Relaxed structures from a DFT study of an O vacancy near the interface of amorphous Al2O3 on amorphous InGa3Zn2O8

They can include metastable forms and reference structures, such as a clean host or a free molecule. Learned potentials proposed many of the starting structures, and made any amorphous part.

A periodic cell (Al104Ga60In20O315Zn40), relaxed in HSE06:
539
Lattice="11 11 0 -11 11 0 0 0 25.3497" pbc="T T T"
O 0.588 20.98 0.083
O -3.094 9.367 0.231
Ga -2.596 15.044 0.178
Ga -2.672 3.92 0.271
O 0.293 9.895 0.272
In 2.51 3.828 0.354
O 7.458 9.396 0.402
In 2.553 14.902 0.405
Zn 7.117 11.286 0.483
O 5.467 7.11 0.652
O -5.346 7.2 0.701
Zn -3.454 11.314 0.707
Zn -7.36 11.688 0.703
Zn 3.581 11.693 0.674
Ga -1.67 19.932 0.807
Ga -1.391 9.091 0.938
Ga -5.525 16.165 0.949
Ga 3.545 18.357 0.935
Ga 3.414 7.26 0.983
Ga 5.566 16.243 0.951
O -1.964 16.579 1.045
O 1.538 18.721 0.982
O -2.073 5.498 1.116
O 3.716 16.487 1.085
O 3.616 5.383 1.163
O 1.503 7.711 1.203
O -5.228 14.158 1.178
O 5.794 14.21 1.188
In -0.027 6.181 1.259
In 0.082 17.209 1.322
O -2.053 13.932 1.549
O -2.018 2.864 1.626
Zn -0.098 13.905 1.589
O 0.343 0.975 1.699
Zn -0.072 2.861 1.688
O -7.729 10.122 1.743
O 3.298 10.12 1.728
O 0.32 12.02 1.701
O -8.024 13.302 1.701
O 2.977 13.317 1.676
Zn -9.609 9.735 1.841
Zn 1.461 9.67 1.879
O 9.015 10.395 2.102
O -2.013 10.551 2.154
O -4.718 11.352 2.192
O 6.234 11.401 2.221
O -1.121 7.798 2.336
O 0.666 4.487 2.391
O 0.748 15.449 2.366
O -1.105 18.714 2.366
Ga -4.965 13.097 2.615
Ga 6.063 13.142 2.626
O -7.057 7.82 2.727
O 3.924 7.791 2.745
Zn -2.642 17.394 2.746
O -5 5.533 2.787
Zn -2.698 6.409 2.769
O -5.04 16.48 2.764
O 7.242 7.941 3.076
O -3.739 8.01 3.109
Ga 10.263 11.322 3.062
Ga -0.69 11.403 3.118
Zn -2.276 3.661 3.318
Ga -5.377 7.313 3.328
Ga 5.606 7.258 3.314
In 7.303 9.971 3.342
Zn -2.312 14.641 3.279
Ga 3.879 9.883 3.437
Ga -7.163 9.885 3.452
In -3.709 10.018 3.478
Ga -8.184 13.023 3.477
Ga 2.845 13.034 3.465
O 0.388 9.857 3.583
O 0.4 20.82 3.571
O 0.994 17.724 3.796
O 0.95 6.748 3.923
O -3.717 13.426 3.929
O -6.349 13.539 3.868
O 4.661 13.578 3.866
Zn -6.252 15.574 3.909
Zn 4.796 15.602 3.925
Ga -0.284 8.101 3.969
O 7.279 13.474 3.967
Ga -0.268 19.068 3.962
Ga 1.245 4.837 4.099
O 2.895 11.364 4.121
Ga 1.28 15.812 4.087
O -0.998 1.779 4.238
O -8.122 11.363 4.157
O -2.293 5.25 4.308
Zn 2.811 7.142 4.296
O -1.002 12.846 4.271
O -2.306 16.215 4.292
Zn 2.829 18.133 4.276
O -5.587 9.743 4.378
O 5.452 9.723 4.351
O 1.737 2.952 4.594
O 1.773 13.949 4.599
O 3.086 5.206 4.683
O 3.113 16.21 4.674
O 8.581 10.635 4.919
O -8.05 8.912 5.005
O 2.979 8.928 5.004
O -2.388 10.674 4.97
O -5.879 7.218 5.142
O 5.135 7.196 5.142
Zn -9.413 10.338 5.103
Zn 1.627 10.345 5.11
Ga -2.697 12.514 5.215
Ga 8.312 12.48 5.188
O -0.959 8.041 5.646
Ga -5.533 13.456 5.573
Ga 5.504 13.468 5.564
O -5.1 15.257 5.618
O 5.919 15.277 5.634
O -0.906 19.019 5.652
Zn -0.266 2.868 5.824
O 0.513 4.696 5.838
O 0.534 15.712 5.82
Ga 4.641 8.847 5.939
Zn -0.295 13.918 5.862
Ga -6.403 8.852 5.962
O -4.363 12.166 6.126
O 6.662 12.174 6.14
In -3.173 4.968 6.209
In -3.196 15.972 6.19
Zn 4.804 5.857 6.426
Zn 4.816 16.871 6.428
O -2.214 2.836 6.465
In 2.429 3.872 6.536
O -2.244 13.854 6.493
In 2.45 14.861 6.528
Zn -0.247 6.345 6.595
Zn -0.247 17.327 6.622
In -1.89 9.575 6.716
In 9.104 9.56 6.673
O 0.617 10.306 6.703
O 4.068 13.451 6.742
O 0.591 21.306 6.7
O -6.96 13.449 6.752
O -6.467 10.439 6.986
O 4.556 10.434 6.97
O -3.906 9.181 7.249
O 7.095 9.161 7.235
Ga -4.7 10.819 7.381
Ga 6.323 10.813 7.376
O 0.965 2.471 7.453
O -1.816 5.74 7.471
O 1.317 7.074 7.512
O 0.958 13.488 7.455
O -1.827 16.716 7.461
O 1.322 18.068 7.511
O 3.622 5.091 7.746
O -4.686 6.025 7.665
O 3.632 16.091 7.741
O -4.69 16.997 7.662
O -6.78 8.047 7.775
O 4.232 8.041 7.761
Ga 0.867 8.774 7.798
Zn -9.491 11.604 7.774
Zn 1.508 11.621 7.773
Ga 0.851 19.766 7.783
O -2.129 11.269 8.088
O 8.853 11.251 8.066
In 8.048 13.208 8.445
O -0.878 8.886 8.497
Ga -6.559 12.924 8.46
Ga 4.457 12.921 8.45
In -2.96 13.213 8.479
O -0.898 19.864 8.466
Ga 3.875 9.777 8.64
Zn 2.888 6.715 8.702
Ga -7.141 9.781 8.665
O -4.878 12.162 8.706
O 6.13 12.155 8.704
Zn 2.886 17.708 8.702
In -4.822 7.826 8.789
In 6.177 7.815 8.778
O -8.962 9.523 8.921
O 2.063 9.51 8.936
O -7.845 11.732 8.898
O 3.159 11.736 8.881
Ga 5.453 15.833 8.942
O -3.873 3.981 9.026
Ga -5.551 15.829 8.958
O -3.881 14.979 9.085
Ga 0.369 2.744 9.219
Zn -2.212 5.125 9.236
Ga 0.369 13.744 9.231
Zn -2.229 16.126 9.236
O -1.358 3.211 9.513
O -1.357 14.211 9.525
O -5.53 9.696 9.637
O 5.476 9.69 9.628
O 0.257 0.874 9.697
O 0.271 11.874 9.703
O -6.513 14.298 9.667
O 4.498 14.297 9.659
O 1.614 3.954 9.843
Ga -1.39 10.936 9.788
Ga 9.598 10.932 9.767
O 1.621 14.953 9.842
Ga -1.496 7.919 9.932
Ga -1.504 18.904 9.906
O -6.131 6.293 9.97
O 4.862 6.298 9.969
O -3.211 7.315 9.98
O -3.216 18.288 9.969
O -0.911 6.245 10.345
O -0.909 17.237 10.329
Zn -9.073 11.057 10.376
Zn 1.951 11.058 10.375
Zn -4.71 11.24 10.574
Zn 6.294 11.238 10.566
O -2.777 11.996 10.571
O 8.225 11.996 10.558
O 2.147 17.917 10.65
O 2.158 6.919 10.672
Ga 3.08 3.349 10.843
Ga 3.092 14.347 10.836
O -1.203 9.481 11.006
O -1.211 20.469 10.975
In 0.755 5.425 11.172
In 0.753 16.418 11.16
O -8.025 9.813 11.364
O 2.975 9.816 11.383
O -8.558 12.759 11.548
O 2.447 12.767 11.552
In -1.863 2.586 11.653
In -1.871 13.584 11.671
Zn -3.175 6.316 11.75
Ga 4.406 6.381 11.766
Zn -3.19 17.309 11.752
Ga 4.425 17.368 11.767
Ga 2.206 8.295 11.942
Ga 2.208 19.287 11.919
O -0.035 3.559 11.982
O -0.034 14.542 11.979
O -2.798 4.453 12.139
O 3.555 4.669 12.054
O -5.673 12.018 12.085
O 5.33 12.017 12.075
O 3.558 15.665 12.051
O -2.789 15.458 12.164
O -4.934 6.921 12.411
O 6.054 6.917 12.416
Zn -7.315 11.15 12.562
Zn 3.696 11.149 12.573
O -0.692 1.115 12.834
Ga 1.093 1.545 12.848
Ga -1.153 20.086 12.821
Ga -1.146 9.099 12.86
O -0.686 12.111 12.858
Ga 1.099 12.557 12.854
O 3.497 7.474 13.02
O -2.506 7.846 12.968
O 0.628 8.322 13.012
O 3.493 18.461 13.001
O -2.518 18.846 12.955
O 0.627 19.314 12.986
O 0.631 5.645 13.289
O 0.627 16.634 13.272
Ga -4.804 12.856 13.432
Ga 6.189 12.859 13.423
Ga -4.263 8.243 13.55
Ga 6.727 8.24 13.552
O -9.023 11.069 13.552
O 1.995 11.092 13.565
O -2.96 13.11 13.625
O 8.032 13.108 13.614
Al 0.067 4.053 13.699
O -4.993 14.665 13.701
O 5.997 14.669 13.677
Al 0.046 15.051 13.692
Al -3.172 4.084 13.827
Zn 4.142 4.161 13.786
O -4.433 10.035 13.805
O 6.559 10.033 13.8
Zn 4.122 15.146 13.789
Al -3.169 15.09 13.852
O 1.31 2.865 14.072
O 1.284 13.872 14.096
Al 0.714 7.05 14.289
Al 0.713 18.042 14.261
O -1.277 10.031 14.44
O 9.718 10.032 14.391
O -1.449 4.025 14.592
Ga -1.543 11.957 14.602
Ga 9.446 11.956 14.578
O -1.45 15.037 14.613
O -3.486 5.601 14.786
Al -7.253 7.489 14.848
O -3.489 16.61 14.809
Al 3.756 7.509 14.871
O 4.234 5.715 15.048
O 4.22 16.703 15.038
O -5.212 7.606 15.099
O 5.806 7.618 15.123
O -7.625 9.292 15.103
O 3.398 9.317 15.12
O -5.462 12.363 15.139
O 5.523 12.36 15.128
Al -8.979 10.473 15.189
Al 2.04 10.49 15.198
O 2.104 6.784 15.278
O -0.657 7.284 15.335
Al -4.505 10.843 15.34
Al 6.489 10.844 15.333
O 2.092 17.771 15.266
O -0.664 18.286 15.291
O 3.33 3.435 15.507
O 3.307 14.436 15.518
Al -5.102 5.779 15.624
Al -2.219 6.494 15.739
Al -5.096 16.799 15.66
Al -2.211 17.497 15.749
Al 1.477 2.52 15.848
O -0.435 1.907 15.873
Al 2.581 5.126 15.887
Al -1.024 9 15.94
O -2.909 11.38 15.92
O 8.092 11.366 15.912
O -0.446 12.923 15.92
Al 1.444 13.524 15.873
Al 2.559 16.12 15.901
Al -1.03 20.001 15.867
O 0.885 4.282 16.107
O -2.706 8.221 16.089
O 0.696 9.671 16.06
O -8.686 11.97 16.053
O 2.309 11.99 16.072
O 0.851 15.287 16.149
O -2.683 19.232 16.111
O 0.667 20.665 16.065
Al -6.168 13.711 16.184
Al 4.809 13.697 16.182
Al -1.125 3.562 16.387
Al -1.109 14.607 16.429
O -5.236 9.796 16.529
O 5.773 9.807 16.538
O -5.127 15.135 16.516
O 5.863 15.114 16.476
Al -4.379 8.203 16.73
Al -6.905 9.356 16.743
Al 6.645 8.232 16.759
Al 4.107 9.375 16.771
O -2.83 2.857 16.94
O -1.954 5.173 16.922
O -1.943 16.204 16.944
O -6.908 7.642 16.995
O 4.085 7.656 16.997
O -2.824 13.888 16.964
O -4.246 6.361 17.161
O -4.237 17.387 17.202
Al -3.613 4.397 17.353
Al -3.59 15.434 17.387
Al -2.939 12.229 17.48
Al 8.058 12.202 17.489
O 2.704 5.316 17.624
O -8.08 10.192 17.624
O 2.924 10.222 17.637
O 2.689 16.317 17.634
O -6.618 12.942 17.664
O 4.39 12.955 17.682
O 1.627 2.541 17.807
Al 1.182 9.64 17.798
O 1.601 13.548 17.834
Al 1.161 20.616 17.811
Al -8.25 12.02 17.925
Al 2.752 12.052 17.941
Al 2.931 6.99 18.146
O -0.736 9.121 18.118
O -0.606 3.468 18.211
Al 1.248 4.355 18.218
Al 2.94 17.984 18.151
O 1.48 18.949 18.248
O -0.695 20.126 18.225
O 1.476 7.974 18.25
O -4.373 11.618 18.313
O 6.631 11.618 18.344
O -0.634 14.491 18.3
Al 1.248 15.364 18.279
O 0.198 5.751 18.546
O -4.08 8.51 18.455
O 6.937 8.551 18.486
O -1.561 11.834 18.512
O 9.466 11.829 18.491
Al 0.021 1.816 18.567
O -10.014 11.219 18.612
O 0.949 11.22 18.626
Al 0.001 12.829 18.597
O 0.194 16.744 18.666
Al -1.441 5.062 18.931
Al -3.666 6.806 18.916
Al -0.174 7.438 18.953
Al -3.657 17.861 18.959
Al -0.163 18.455 19.018
O -3.392 4.756 19.071
O -1.926 6.86 19.076
O -3.382 15.766 19.12
Al -1.442 16.087 19.083
O -1.924 17.878 19.137
Al -5.784 12.537 19.198
Al 5.232 12.555 19.228
Al -4.531 10.054 19.341
Al -1.454 10.257 19.346
Al 6.457 10.055 19.432
Al 9.566 10.285 19.398
O -6.182 9.345 19.602
O 4.77 9.352 19.596
O -7.504 11.91 19.666
O 3.458 11.952 19.671
O 3.556 6.812 19.761
O 3.564 17.813 19.769
O 1.939 4.28 20.02
O 1.983 15.258 20.034
O -4.955 6.397 20.059
O 6.046 6.438 20.088
O -4.948 13.887 20.126
O -2.958 10.044 20.203
O 8.059 10.144 20.245
O 6.08 13.863 20.18
O 0.566 1.904 20.278
O 0.531 12.919 20.318
Al -9.911 11.163 20.501
Al 1.054 11.164 20.505
Al -4.793 15.696 20.506
Al 6.231 15.656 20.521
Al -5.999 7.809 20.57
Al 4.987 7.846 20.604
O -8.81 9.745 20.577
O 2.163 9.748 20.586
Al 3.851 10.479 20.649
O -5.195 11.429 20.594
O 5.743 11.429 20.607
O -1.112 4.726 20.662
O 0.254 7.476 20.682
Al -7.122 10.431 20.669
O 0.266 18.535 20.733
Al 3.023 5.493 20.769
O -0.494 10.326 20.787
Al 3.021 16.5 20.794
O -0.466 21.379 20.836
O -1.21 15.857 20.883
Al 1.42 3.067 21.206
Al 1.393 14.104 21.236
O 4.455 4.597 21.336
O 4.449 15.594 21.368
Al 0.155 5.805 21.527
Al 1.803 8.15 21.509
O 6.351 8.638 21.508
Al -4.367 12.767 21.455
Al 1.836 19.17 21.52
O -4.667 8.519 21.588
Al 6.68 12.702 21.563
Al 0.133 16.956 21.743
O 3.659 8.214 21.845
O -7.28 8.269 21.835
O 1.904 6.247 21.904
Al -3.311 9.507 21.857
Al 7.681 9.641 21.908
O -2.673 13.263 21.949
O 1.95 17.312 21.924
O -3.711 4.893 22.017
O 8.359 13.375 21.964
O -3.776 15.836 22.038
Al -2.047 4.216 22.084
Al -2.182 15.024 22.103
O -8.186 13.492 22.191
O 2.743 13.463 22.245
O -9.84 11.41 22.299
O 1.067 11.371 22.302
O 0.526 3.984 22.386
O 0.579 15.104 22.409
O -6.959 10.941 22.473
O 3.943 10.957 22.461
Al -0.299 10.136 22.589
Al -6.747 14.415 22.633
Al 4.206 14.384 22.633
Al -0.272 21.245 22.646
O -1.824 8.998 22.691
O -1.097 5.943 22.83
O 9.164 9.191 22.803
O -3.804 11.062 22.797
O 7.05 11.128 22.781
O -5.285 13.424 22.827
O 5.697 13.472 22.845
O 0.882 8.79 23.03
Al -8.361 11.893 23.002
Al 2.53 11.851 23.031
O 0.95 19.854 23.04
O -0.778 17.387 23.187
Al -4.333 5.773 23.422
O -5.898 6.396 23.394
O 5.07 6.38 23.355
Al 4.204 7.856 23.442
Al -6.557 7.968 23.378
Al -2.503 12.247 23.441
Al -4.349 16.788 23.433
Al -1.646 7.435 23.547
Al -5.509 10.826 23.517
Al 5.397 10.781 23.464
Al 8.783 12.766 23.587
Al -1.702 18.697 23.794
O -1.664 3.616 23.929
O -0.998 11.411 23.861
O 10.111 11.623 23.896
O -1.704 14.9 23.854
O -3.315 7.094 24.03
O -3.408 18.179 24.024
Al 0.097 4.041 24.053
O 5.325 9.119 24.071
O -5.409 9.166 24.096
Al 0.067 15.076 24.053
O -6.853 14.503 24.393
O 4.099 14.469 24.403
O 2.902 7.925 24.616
O -7.804 8.169 24.613
O 2.148 11.618 24.699
O -8.716 11.798 24.671
Al 5.762 13.622 24.729
Al 1.48 19.626 24.709
O -4.297 4.6 24.812
Al 1.113 8.355 24.778
O -3.396 12.879 24.822
Al -5.204 13.577 24.751
O -4.299 15.606 24.829
O 5.213 11.835 24.904
O -5.781 11.851 24.912
O 7.562 12.983 24.861
O 0.97 5.205 25.012
O -0.656 7.696 24.993
Al 6.47 8.174 25.035
O 0.451 13.611 24.998
O 0.599 2.684 25.095
Al -4.285 8.194 25.059
O 1.002 16.138 25.085
Al 0.546 0.805 25.186
Al 0.421 11.769 25.193
